Relaxed structures from a DFT study of a vacancy of O next to interstitial H in In2O3 (Ia-3)

They can include metastable forms and reference structures, such as a clean host or a free molecule. Learned potentials proposed many of the starting structures, and made any amorphous part.

A periodic cell (HIn64O95, charge +1), relaxed in HSE06:
160
Lattice="0 -10.157 -10.157 0 -10.157 10.157 -10.157 0 10.157" pbc="T T T"
In -2.191 -10.155 -7.615
O -0.97 -11.578 -6.42
O -1.419 -8.812 -6.05
In -2.542 -12.349 -5.079
In -0.004 -10.157 -5.078
In 0.001 -5.079 -5.08
O -1.425 -13.891 -4.109
O -3.655 -8.809 -4.107
O -4.111 -11.576 -3.734
O -1.346 -11.126 -3.655
O -0.974 -6.499 -3.735
In -0.014 -12.694 -2.882
In -2.2 -15.235 -2.54
In -2.888 -10.156 -2.539
In -2.199 -5.077 -2.541
In -0.009 -17.781 -2.202
In -5.082 -12.696 -2.195
In 0.001 -7.618 -2.199
O -3.735 -14.261 -1.416
O -6.426 -11.126 -1.417
O -1.346 -9.184 -1.424
O -0.971 -13.815 -1.344
O -4.122 -8.718 -1.339
O -1.004 -3.658 -1.346
O -1.417 -16.58 -0.973
O -3.661 -11.493 -0.97
O -1.433 -6.416 -0.974
In -0.012 -15.236 0
In -2.544 -13.037 0
In -7.621 -12.353 0
In -10.153 -10.153 0.002
In -5.083 -10.158 0.002
In -0.001 -10.155 -0.005
In -2.533 -7.968 -0.002
In -5.037 -5.111 0.024
In -0.005 -5.08 0.002
In -2.536 -2.872 0.01
O -3.657 -16.58 0.97
O -1.414 -11.502 0.964
O -6.498 -8.801 0.969
O -3.647 -6.427 0.976
O -1.42 -1.338 0.973
O -0.966 -18.889 1.343
O -0.967 -8.738 1.339
O -4.117 -3.657 1.334
O -1.338 -14.262 1.421
O -4.108 -13.816 1.353
O -6.053 -11.575 1.352
O -8.813 -11.126 1.419
O -3.734 -9.185 1.417
O -6.416 -6.039 1.401
O -1.351 -4.105 1.421
In 0 -12.698 2.19
In -5.074 -7.627 2.201
In 0.001 -2.536 2.194
In -2.882 -15.237 2.538
In -7.277 -10.159 2.541
In -2.191 -10.155 2.533
In -2.881 -5.075 2.55
In -5.078 -12.693 2.888
In -10.155 -7.618 2.884
In 0 -7.62 2.88
In -5.079 -2.541 2.892
O -3.73 -11.126 3.647
O -4.103 -16.657 3.737
O -1.342 -16.203 3.656
O -6.426 -14.264 3.708
O -9.187 -13.816 3.731
O -0.963 -11.576 3.726
O -8.812 -9.189 3.661
O -6.054 -8.738 3.736
O -4.111 -6.499 3.732
O -1.347 -6.053 3.652
O -6.421 -4.112 3.657
O -3.735 -0.971 3.656
O -3.664 -13.889 4.119
O -6.496 -11.506 4.122
O -1.419 -8.813 4.105
O -8.734 -6.425 4.106
O -3.659 -3.735 4.105
In -2.533 -17.431 5.076
In -5.063 -15.236 5.08
In -7.632 -13.035 5.081
In -2.519 -12.349 5.058
In -5.072 -10.145 5.064
In -7.622 -7.967 5.086
In -2.54 -7.273 5.076
In -5.082 -5.082 5.082
In -0.019 -5.078 5.062
In -7.619 -2.885 5.079
In -5.076 -0.002 5.078
O -6.486 -16.607 6.009
O -1.424 -13.891 6.049
O -3.66 -8.809 6.046
O -8.744 -11.51 6.056
O -6.502 -6.431 6.054
O -4.086 -11.568 6.388
O -9.185 -8.744 6.424
O -0.973 -6.498 6.42
O -6.053 -3.661 6.423
O -6.421 -19.34 6.499
O -3.739 -16.197 6.507
O -8.825 -14.273 6.483
O -1.338 -11.124 6.492
O -6.417 -9.206 6.515
O -3.737 -6.051 6.499
O -8.818 -4.108 6.498
O -6.086 -13.848 6.551
In -5.069 -17.779 7.268
In -0.003 -12.696 7.273
In -5.083 -7.616 7.278
In -7.328 -15.343 7.507
In -7.96 -10.172 7.615
In -2.863 -10.133 7.601
In -7.277 -5.079 7.62
In -5.003 -12.653 7.91
O -8.809 -16.198 8.731
O -3.804 -14.247 8.735
O -6.413 -11.241 8.727
O -1.34 -9.181 8.738
O -8.821 -6.052 8.737
O -6.061 -16.566 8.786
O -9.174 -11.586 8.817
O -4.111 -8.746 8.81
O -6.053 -6.498 8.818
O -9.193 -1.421 8.813
O -8.733 -18.959 9.181
O -3.636 -11.491 9.17
O -8.725 -8.827 9.182
O -6.501 -3.734 9.188
H -6.518 -13.88 9.385
In -7.625 -17.425 10.163
In -7.628 -12.336 10.183
In -5.065 -10.163 10.157
In -2.538 -7.961 10.16
In -7.619 -7.274 10.158
In -5.081 -5.077 10.159
O -8.708 -13.899 11.096
O -6.493 -8.824 11.113
O -8.74 -3.737 11.129
O -9.183 -16.647 11.498
O -6.042 -11.586 11.49
O -9.187 -6.501 11.5
O -8.809 -11.131 11.577
O -3.731 -9.19 11.575
O -6.422 -6.049 11.589
In -5.074 -7.619 12.349
In -7.959 -15.239 12.702
In -7.266 -10.157 12.693
In -7.962 -5.081 12.704
O -8.813 -9.193 13.803
O -9.184 -13.818 13.878
O -6.044 -8.744 13.882
O -6.499 -11.503 14.259
O -8.74 -6.426 14.269
In -10.153 -10.157 15.231
In -7.622 -7.987 15.213
O -8.735 -11.501 16.204
O -9.183 -8.736 16.575
In -7.962 -10.16 17.773

A periodic cell (HIn64O95, charge +3), relaxed in HSE06:
160
Lattice="0 -10.157 -10.157 0 -10.157 10.157 -10.157 0 10.157" pbc="T T T"
In -2.235 -10.135 -7.579
In -0.003 -7.601 -7.254
O -0.977 -11.569 -6.443
O -1.416 -8.814 -6.038
In -2.54 -12.353 -5.071
In -0.011 -10.163 -5.066
In 0 -5.116 -5.111
O -1.415 -13.888 -4.106
O -3.65 -8.811 -4.105
O -4.131 -11.573 -3.727
O -1.355 -11.133 -3.658
O -0.97 -6.502 -3.742
In 0 -12.696 -2.877
In -2.882 -10.148 -2.557
In -2.202 -5.097 -2.552
In -2.191 -15.228 -2.544
In -0.03 -17.776 -2.22
In -5.069 -12.735 -2.218
O -3.726 -14.27 -1.418
O -1.365 -9.16 -1.421
O -0.972 -13.819 -1.336
O -6.597 -11.179 -1.35
O -4.131 -8.746 -1.33
O -0.831 -3.498 -1.324
O -1.42 -16.595 -0.978
O -3.697 -11.522 -0.99
O -1.418 -6.369 -0.985
In -0.025 -15.228 0.006
In -2.544 -13.051 0.01
In -5.003 -10.197 -0.001
In -0.013 -10.157 -0.007
In -2.535 -7.932 -0.012
In -5.038 -5.062 0.002
In -2.526 -2.846 -0.006
In -0.08 -20.168 0.137
In -7.414 -12.477 0.173
H -7.436 -9.424 0.166
O -6.771 -8.996 0.748
O -3.662 -16.577 0.979
O -1.456 -11.487 0.978
O -3.624 -6.396 0.985
O -1.393 -1.297 0.968
O -8.778 -11.141 1.237
O -4.124 -13.815 1.34
O -1.01 -8.728 1.342
O -4.091 -3.644 1.346
O -1.029 -18.812 1.384
O -1.345 -14.257 1.434
O -5.984 -11.538 1.407
O -3.816 -9.146 1.433
O -6.391 -6.141 1.439
O -1.327 -4.074 1.381
In -0.002 -12.689 2.201
In -0.008 -2.541 2.19
In -4.985 -7.545 2.272
In -2.888 -15.239 2.539
In -2.198 -10.141 2.541
In -2.846 -5.029 2.55
In -7.295 -10.225 2.617
In -5.042 -12.721 2.925
In -0.01 -7.609 2.876
In -5.094 -2.54 2.886
O -1.346 -16.211 3.65
O -8.829 -9.223 3.625
O -6.064 -8.743 3.628
O -1.329 -6.027 3.649
O -4.111 -16.657 3.735
O -6.421 -14.261 3.662
O -9.177 -13.799 3.72
O -3.727 -11.113 3.652
O -6.414 -4.119 3.652
O -3.754 -0.977 3.665
O -0.952 -11.567 3.765
O -4.064 -6.463 3.772
O -3.647 -13.896 4.112
O -6.486 -11.512 4.128
O -1.424 -8.8 4.109
O -8.726 -6.439 4.082
O -3.66 -3.719 4.112
In -2.544 -17.433 5.073
In -10.154 -15.219 5.073
In -5.078 -15.237 5.077
In -7.619 -13.048 5.094
In -2.554 -12.34 5.063
In -5.062 -10.149 5.074
In -0.016 -10.126 5.096
In -7.616 -7.97 5.065
In -2.521 -7.258 5.094
In -5.063 -5.068 5.093
In -7.611 -2.9 5.092
O -1.469 -13.936 6.016
O -8.742 -11.502 6.046
O -3.648 -8.814 6.042
O -6.492 -6.434 6.024
O -6.496 -16.573 6.054
O -6.036 -13.81 6.426
O -4.093 -11.576 6.418
O -9.178 -8.733 6.403
O -0.964 -6.495 6.413
O -6.067 -3.675 6.43
O -6.368 -19.305 6.481
O -3.737 -16.205 6.499
O -8.811 -14.268 6.503
O -1.328 -11.134 6.512
O -6.419 -9.192 6.454
O -3.732 -6.047 6.512
O -8.819 -4.144 6.463
In -0.076 -12.796 7.12
In -5.052 -17.75 7.271
In -5.074 -7.623 7.261
In -7.262 -15.22 7.602
In -7.96 -10.16 7.61
In -2.894 -10.162 7.623
In -7.273 -5.12 7.601
In -10.15 -7.617 7.948
In -5.073 -12.689 7.962
O -8.826 -16.243 8.704
O -3.673 -14.246 8.74
O -6.423 -11.13 8.733
O -1.316 -9.209 8.747
O -8.813 -6.043 8.73
O -6.037 -16.641 8.822
O -9.191 -11.577 8.814
O -4.102 -8.741 8.805
O -6.053 -6.518 8.802
O -8.726 -19.118 9.196
O -6.478 -13.905 9.199
O -3.66 -11.492 9.191
O -8.751 -8.812 9.175
O -6.465 -3.764 9.179
In -7.635 -17.285 10.127
In -2.587 -7.939 10.145
In -10.133 -5.07 10.145
In -5.058 -5.117 10.147
In -7.624 -12.355 10.155
In -5.096 -10.159 10.164
In -7.622 -7.285 10.156
O -8.725 -13.914 11.13
O -6.512 -8.82 11.131
O -8.711 -3.728 11.137
O -9.182 -16.657 11.484
O -6.067 -11.582 11.516
O -9.193 -6.492 11.495
O -8.836 -11.132 11.575
O -3.746 -9.187 11.575
O -6.426 -6.053 11.57
In -5.092 -7.62 12.355
In -7.95 -15.231 12.7
In -7.295 -10.164 12.696
In -7.952 -5.099 12.711
O -8.823 -9.195 13.841
O -9.184 -13.802 13.908
O -6.057 -8.744 13.887
O -6.547 -11.497 14.306
O -8.74 -6.417 14.258
In -5.067 -10.152 15.219
In -7.599 -7.928 15.198
O -8.738 -11.53 16.463
O -9.16 -8.719 16.582
In -7.859 -10.05 17.706

A periodic cell (HIn64O95, charge +2, net moment 1 μB), relaxed in HSE06:
160
Lattice="0 -10.157 -10.157 0 -10.157 10.157 -10.157 0 10.157" pbc="T T T"
In -2.221 -10.141 -7.593
In -0.004 -7.608 -7.266
O -0.973 -11.571 -6.437
O -1.419 -8.811 -6.046
In -2.539 -12.35 -5.075
In -0.011 -10.16 -5.069
In 0.001 -5.099 -5.098
O -1.416 -13.886 -4.108
O -3.651 -8.809 -4.105
O -4.124 -11.573 -3.73
O -1.352 -11.129 -3.659
O -0.969 -6.499 -3.739
In 0.001 -12.693 -2.881
In -2.881 -10.149 -2.556
In -2.192 -15.226 -2.544
In -2.192 -5.083 -2.545
In -0.022 -17.768 -2.218
In -5.07 -12.728 -2.216
O -3.727 -14.269 -1.419
O -6.551 -11.167 -1.364
O -1.361 -9.169 -1.422
O -0.972 -13.811 -1.34
O -4.129 -8.748 -1.329
O -0.888 -3.566 -1.328
O -1.418 -16.584 -0.976
O -3.677 -11.522 -0.992
O -1.421 -6.39 -0.98
In -0.023 -15.22 0.003
In -2.541 -13.05 0.008
In -5.006 -10.212 -0.001
In -0.012 -10.157 -0.007
In -2.54 -7.94 -0.012
In -5.047 -5.068 0.002
In -2.536 -2.86 -0.003
In -0.072 -20.228 0.073
In -7.47 -12.453 0.124
H -7.429 -9.416 0.176
O -6.763 -9.001 0.763
O -3.656 -16.578 0.977
O -1.451 -11.488 0.975
O -3.631 -6.402 0.987
O -1.41 -1.318 0.971
O -4.114 -13.819 1.342
O -8.787 -11.143 1.283
O -1.012 -8.73 1.343
O -4.101 -3.652 1.348
O -1 -18.848 1.36
O -1.342 -14.255 1.432
O -6.002 -11.562 1.394
O -3.818 -9.154 1.433
O -6.399 -6.146 1.437
O -1.332 -4.086 1.397
In 0.001 -12.688 2.2
In -0.008 -2.545 2.192
In -4.993 -7.552 2.269
In -2.883 -15.239 2.541
In -2.199 -10.146 2.542
In -7.301 -10.236 2.619
In -2.853 -5.037 2.554
In -5.046 -12.722 2.917
In -0.008 -7.613 2.878
In -5.091 -2.537 2.885
O -8.825 -9.215 3.64
O -6.065 -8.748 3.63
O -6.414 -4.12 3.648
O -4.107 -16.657 3.737
O -1.342 -16.208 3.652
O -6.417 -14.265 3.665
O -9.176 -13.803 3.725
O -3.728 -11.118 3.652
O -1.331 -6.033 3.653
O -3.748 -0.972 3.662
O -0.957 -11.567 3.752
O -4.07 -6.467 3.772
O -3.643 -13.895 4.115
O -6.483 -11.515 4.133
O -1.425 -8.802 4.108
O -8.732 -6.436 4.086
O -3.66 -3.72 4.112
In -2.539 -17.429 5.077
In -10.153 -15.221 5.072
In -5.072 -15.237 5.081
In -7.619 -13.05 5.092
In -2.541 -12.343 5.071
In -5.062 -10.152 5.073
In -0.009 -10.134 5.089
In -7.62 -7.966 5.066
In -2.521 -7.261 5.095
In -5.067 -5.066 5.094
In -7.615 -2.894 5.086
O -1.438 -13.909 6.036
O -8.74 -11.501 6.045
O -3.655 -8.811 6.039
O -6.494 -6.431 6.027
O -6.493 -16.573 6.055
O -6.037 -13.81 6.426
O -4.097 -11.577 6.418
O -9.182 -8.734 6.41
O -0.966 -6.489 6.414
O -6.062 -3.669 6.425
O -6.383 -19.316 6.487
O -3.732 -16.203 6.504
O -8.811 -14.265 6.501
O -1.332 -11.124 6.507
O -6.422 -9.19 6.455
O -3.733 -6.046 6.511
O -8.815 -4.13 6.477
In -0.046 -12.753 7.192
In -5.058 -17.756 7.273
In -5.077 -7.62 7.262
In -7.262 -15.218 7.602
In -7.961 -10.158 7.609
In -2.893 -10.159 7.618
In -7.277 -5.108 7.606
In -5.074 -12.69 7.963
In -10.153 -7.617 7.953
O -8.829 -16.217 8.703
O -3.696 -14.253 8.741
O -6.424 -11.128 8.73
O -1.327 -9.189 8.731
O -8.814 -6.049 8.734
O -6.041 -16.642 8.821
O -9.19 -11.577 8.813
O -4.104 -8.739 8.804
O -6.053 -6.515 8.803
O -8.712 -19.069 9.198
O -6.485 -13.903 9.199
O -3.661 -11.493 9.189
O -8.748 -8.815 9.179
O -6.467 -3.762 9.18
In -7.647 -17.292 10.121
In -2.571 -7.944 10.146
In -5.06 -5.111 10.149
In -7.622 -12.352 10.154
In -5.09 -10.156 10.16
In -7.62 -7.284 10.155
In -10.142 -5.082 10.154
O -8.724 -13.907 11.129
O -6.507 -8.818 11.13
O -8.719 -3.739 11.138
O -9.187 -16.647 11.486
O -6.062 -11.579 11.508
O -9.19 -6.502 11.498
O -8.831 -11.128 11.574
O -3.74 -9.184 11.574
O -6.422 -6.054 11.573
In -5.085 -7.619 12.355
In -7.955 -15.233 12.702
In -7.288 -10.161 12.694
In -7.952 -5.097 12.709
O -8.82 -9.19 13.829
O -9.182 -13.805 13.902
O -6.054 -8.74 13.888
O -6.531 -11.499 14.29
O -8.738 -6.416 14.26
In -5.07 -10.152 15.222
In -7.602 -7.934 15.207
O -8.736 -11.514 16.373
O -9.167 -8.714 16.578
In -7.889 -10.08 17.714

A periodic cell (HIn64O95, charge +1), relaxed in HSE06:
160
Lattice="0 -10.157 -10.157 0 -10.157 10.157 -10.157 0 10.157" pbc="T T T"
In -2.201 -10.151 -7.615
In -0.007 -7.619 -7.283
O -0.968 -11.575 -6.429
O -1.421 -8.808 -6.059
In -2.538 -12.346 -5.08
In -0.011 -10.156 -5.073
In 0.001 -5.072 -5.074
O -1.417 -13.885 -4.11
O -3.652 -8.808 -4.106
O -4.117 -11.573 -3.734
O -1.348 -11.125 -3.661
O -0.968 -6.495 -3.737
In 0.001 -12.691 -2.886
In -2.882 -10.151 -2.556
In -2.192 -15.226 -2.542
In -2.184 -5.069 -2.541
In -0.012 -17.764 -2.214
In -5.072 -12.722 -2.212
In 0 -7.618 -2.199
O -3.728 -14.269 -1.419
O -6.497 -11.153 -1.385
O -1.358 -9.181 -1.423
O -0.973 -13.804 -1.344
O -4.129 -8.752 -1.329
O -0.944 -3.635 -1.311
O -1.415 -16.573 -0.972
O -3.657 -11.523 -0.992
O -1.427 -6.416 -0.975
In -0.02 -15.211 -0.001
In -2.537 -13.051 0.006
In -7.556 -12.421 0.048
In -5.015 -10.23 -0.002
In -0.012 -10.158 -0.006
In -2.548 -7.951 -0.013
In -5.058 -5.075 0.001
In -2.547 -2.88 0.002
H -7.431 -9.402 0.18
O -6.761 -9.006 0.775
O -3.648 -16.58 0.974
O -1.445 -11.489 0.972
O -3.64 -6.412 0.99
O -1.43 -1.347 0.977
O -0.96 -18.9 1.325
O -4.105 -13.823 1.345
O -8.803 -11.151 1.339
O -1.017 -8.735 1.343
O -1.34 -14.252 1.429
O -6.031 -11.588 1.372
O -3.824 -9.165 1.431
O -6.409 -6.151 1.436
O -1.338 -4.104 1.423
O -4.112 -3.664 1.35
In -0.009 -2.552 2.195
In -5.003 -7.561 2.266
In -2.877 -15.239 2.543
In -2.204 -10.152 2.542
In -7.311 -10.251 2.616
In -2.861 -5.047 2.56
In -5.052 -12.721 2.904
In -0.008 -7.617 2.88
In -5.086 -2.534 2.883
O -6.068 -8.755 3.629
O -6.416 -4.121 3.646
O -4.103 -16.657 3.736
O -1.336 -16.202 3.656
O -6.413 -14.27 3.666
O -9.175 -13.809 3.731
O -0.964 -11.568 3.737
O -3.731 -11.125 3.652
O -8.821 -9.206 3.654
O -1.335 -6.042 3.66
O -3.738 -0.967 3.657
O -4.078 -6.472 3.772
O -3.637 -13.894 4.12
O -6.482 -11.52 4.135
O -1.428 -8.805 4.105
O -8.742 -6.432 4.092
O -3.66 -3.722 4.113
In -2.533 -17.426 5.078
In -10.153 -15.224 5.073
In -5.066 -15.237 5.083
In -7.618 -13.052 5.09
In -2.522 -12.349 5.087
In -5.064 -10.156 5.07
In -0.004 -10.143 5.079
In -7.626 -7.962 5.066
In -2.521 -7.265 5.098
In -5.072 -5.064 5.095
In -7.62 -2.885 5.082
O -8.737 -11.5 6.043
O -3.667 -8.806 6.032
O -6.498 -6.428 6.031
O -6.491 -16.575 6.054
O -1.398 -13.872 6.078
O -6.039 -13.811 6.426
O -4.102 -11.576 6.418
O -9.187 -8.735 6.416
O -0.968 -6.485 6.418
O -6.055 -3.663 6.42
O -6.401 -19.329 6.492
O -3.728 -16.203 6.507
O -8.811 -14.262 6.499
O -1.337 -11.107 6.498
O -6.427 -9.189 6.453
O -3.733 -6.046 6.51
O -8.809 -4.104 6.497
In -5.067 -17.766 7.273
In -5.082 -7.618 7.264
In -7.261 -15.216 7.6
In -7.963 -10.157 7.608
In -2.893 -10.155 7.609
In -7.283 -5.093 7.612
In -5.074 -12.69 7.963
O -8.832 -16.189 8.703
O -3.723 -14.262 8.739
O -6.424 -11.126 8.726
O -1.342 -9.165 8.711
O -8.816 -6.056 8.738
O -6.045 -16.643 8.819
O -9.19 -11.577 8.811
O -4.108 -8.737 8.803
O -6.055 -6.511 8.804
O -8.698 -19.019 9.194
O -6.493 -13.901 9.198
O -3.66 -11.496 9.187
O -8.746 -8.819 9.182
O -6.471 -3.757 9.182
In -7.659 -17.294 10.117
In -0.058 -10.172 10.127
In -2.546 -7.954 10.15
In -7.62 -12.348 10.153
In -5.082 -10.155 10.155
In -7.618 -7.284 10.154
In -10.154 -5.095 10.164
In -5.064 -5.104 10.152
O -8.723 -13.9 11.129
O -6.5 -8.818 11.127
O -8.728 -3.753 11.138
O -9.194 -16.636 11.489
O -6.056 -11.577 11.499
O -9.187 -6.515 11.501
O -8.826 -11.125 11.572
O -3.732 -9.182 11.572
O -6.419 -6.057 11.574
In -10.154 -12.687 12.357
In -5.077 -7.62 12.352
In -7.963 -15.236 12.708
In -7.281 -10.157 12.692
In -7.951 -5.094 12.704
O -8.818 -9.183 13.814
O -9.183 -13.809 13.896
O -6.051 -8.736 13.889
O -6.51 -11.501 14.27
O -8.735 -6.416 14.262
In -5.073 -10.153 15.224
In -7.608 -7.943 15.217
O -8.728 -11.491 16.268
O -9.175 -8.708 16.572
In -10.148 -12.673 17.476
In -7.928 -10.12 17.722

A periodic cell (HIn64O95, charge +2, net moment 1 μB), relaxed in HSE06:
160
Lattice="0 -10.157 -10.157 0 -10.157 10.157 -10.157 0 10.157" pbc="T T T"
In -2.182 -10.149 -7.618
O -0.964 -11.572 -6.425
O -1.416 -8.802 -6.058
In -2.537 -12.339 -5.084
In -5.065 -10.154 -5.085
In -0.006 -10.152 -5.084
O -1.425 -13.883 -4.11
O -3.65 -8.802 -4.112
O -0.97 -6.491 -3.75
O -4.107 -11.571 -3.743
O -1.342 -11.119 -3.657
In -0.014 -12.69 -2.891
In -2.203 -15.222 -2.561
In -2.889 -10.147 -2.551
In -2.185 -5.073 -2.555
In -0.012 -17.793 -2.219
In -5.077 -12.688 -2.202
O -3.721 -14.247 -1.422
O -6.417 -11.124 -1.421
O -1.351 -9.172 -1.432
O -1.001 -3.652 -1.361
O -0.951 -13.815 -1.334
O -4.129 -8.7 -1.339
O -1.44 -16.59 -0.999
O -3.65 -11.478 -0.981
O -1.429 -6.408 -0.982
In -0.071 -15.3 -0.026
In -5.066 -15.228 -0.006
In -2.534 -13.016 -0.02
In -7.612 -12.355 -0.005
In -10.145 -10.155 -0.007
In -5.081 -10.157 -0.004
In -0.038 -10.135 -0.005
In -2.525 -7.968 -0.014
In -4.94 -5.172 0.024
In 0.001 -5.072 -0.004
In -2.524 -2.859 0.006
O -3.634 -16.562 0.968
O -1.445 -11.479 0.991
O -6.493 -8.803 0.975
O -3.602 -6.443 1.004
O -1.414 -1.325 0.969
O -0.95 -18.874 1.332
O -4.053 -13.807 1.348
O -6.043 -11.578 1.346
O -0.969 -8.733 1.344
O -4.118 -3.659 1.323
O -1.235 -14.233 1.416
O -8.805 -11.123 1.41
O -3.739 -9.178 1.409
O -6.395 -6.045 1.388
O -1.347 -4.092 1.413
In -5.058 -7.639 2.215
In -0.103 -12.628 2.279
In -2.865 -15.228 2.532
In -7.276 -10.163 2.54
In -2.222 -10.112 2.556
In -2.861 -5.06 2.563
In -5.068 -12.687 2.88
In -10.154 -7.621 2.88
In -5.066 -2.538 2.882
O -1.329 -16.189 3.637
O -3.731 -0.966 3.644
O -4.089 -16.648 3.73
O -6.412 -14.255 3.698
O -9.178 -13.81 3.723
O -3.741 -11.113 3.651
O -8.809 -9.182 3.659
O -6.057 -8.732 3.739
O -4.105 -6.491 3.734
O -1.338 -6.046 3.651
O -6.405 -4.114 3.669
O -1 -11.537 3.778
O -3.648 -13.88 4.109
O -6.496 -11.498 4.118
O -1.415 -8.794 4.108
O -8.739 -6.435 4.128
O -3.652 -3.727 4.102
In -0.016 -5.07 5.05
In -2.53 -17.426 5.069
In -5.051 -15.229 5.068
In -0.004 -15.229 5.061
In -7.629 -13.025 5.071
In -2.539 -12.338 5.081
In -5.078 -10.136 5.064
In -0.002 -10.13 5.096
In -7.616 -7.974 5.096
In -2.538 -7.264 5.079
In -5.065 -5.075 5.093
In -7.602 -2.872 5.069
O -6.473 -16.614 5.99
O -1.41 -13.881 6.029
O -3.66 -8.801 6.046
O -6.498 -6.426 6.048
O -8.744 -11.505 6.059
O -4.085 -11.553 6.385
O -9.191 -8.734 6.422
O -0.967 -6.491 6.416
O -8.81 -4.1 6.444
O -6.049 -3.653 6.421
O -6.415 -19.338 6.491
O -3.735 -16.187 6.501
O -8.833 -14.267 6.468
O -1.336 -11.116 6.507
O -6.416 -9.201 6.521
O -3.734 -6.046 6.5
O -6.091 -13.847 6.552
In -5.062 -17.773 7.257
In -5.08 -7.608 7.278
In -7.347 -15.368 7.449
In -7.977 -10.149 7.594
In -2.858 -10.119 7.601
In -7.273 -5.072 7.609
In -4.979 -12.653 7.887
In -10.154 -7.604 7.953
O -8.809 -16.201 8.738
O -3.801 -14.245 8.732
O -6.405 -11.248 8.698
O -1.333 -9.176 8.737
O -8.816 -6.043 8.721
O -6.066 -16.523 8.788
O -9.205 -11.546 8.821
O -4.106 -8.736 8.81
O -6.047 -6.493 8.816
O -9.18 -1.42 8.801
O -8.729 -18.96 9.17
O -3.633 -11.483 9.165
O -8.729 -8.828 9.194
O -6.488 -3.733 9.183
In -7.614 -17.453 10.153
In -7.629 -12.143 10.162
In -5.036 -10.143 10.16
In -2.536 -7.963 10.161
In -7.612 -7.267 10.152
H -7.722 -14.674 10.258
O -8.287 -14.07 10.759
O -6.501 -8.833 11.11
O -8.734 -3.734 11.121
O -9.165 -16.599 11.506
O -6.037 -11.559 11.482
O -9.178 -6.495 11.49
O -8.847 -11.216 11.617
O -3.722 -9.173 11.58
O -6.406 -6.044 11.583
In -5.069 -7.605 12.348
In -10.147 -2.53 12.346
In -7.26 -10.148 12.711
In -7.951 -5.074 12.695
In -7.897 -15.322 12.78
In -10.148 -7.606 13.031
O -9.148 -13.828 13.749
O -8.818 -9.2 13.789
O -6.037 -8.738 13.878
O -6.488 -11.504 14.244
O -8.73 -6.423 14.261
In -7.616 -7.988 15.199
O -8.734 -11.498 16.184
O -9.17 -8.729 16.569
In -10.152 -12.688 17.421
In -7.948 -10.164 17.764
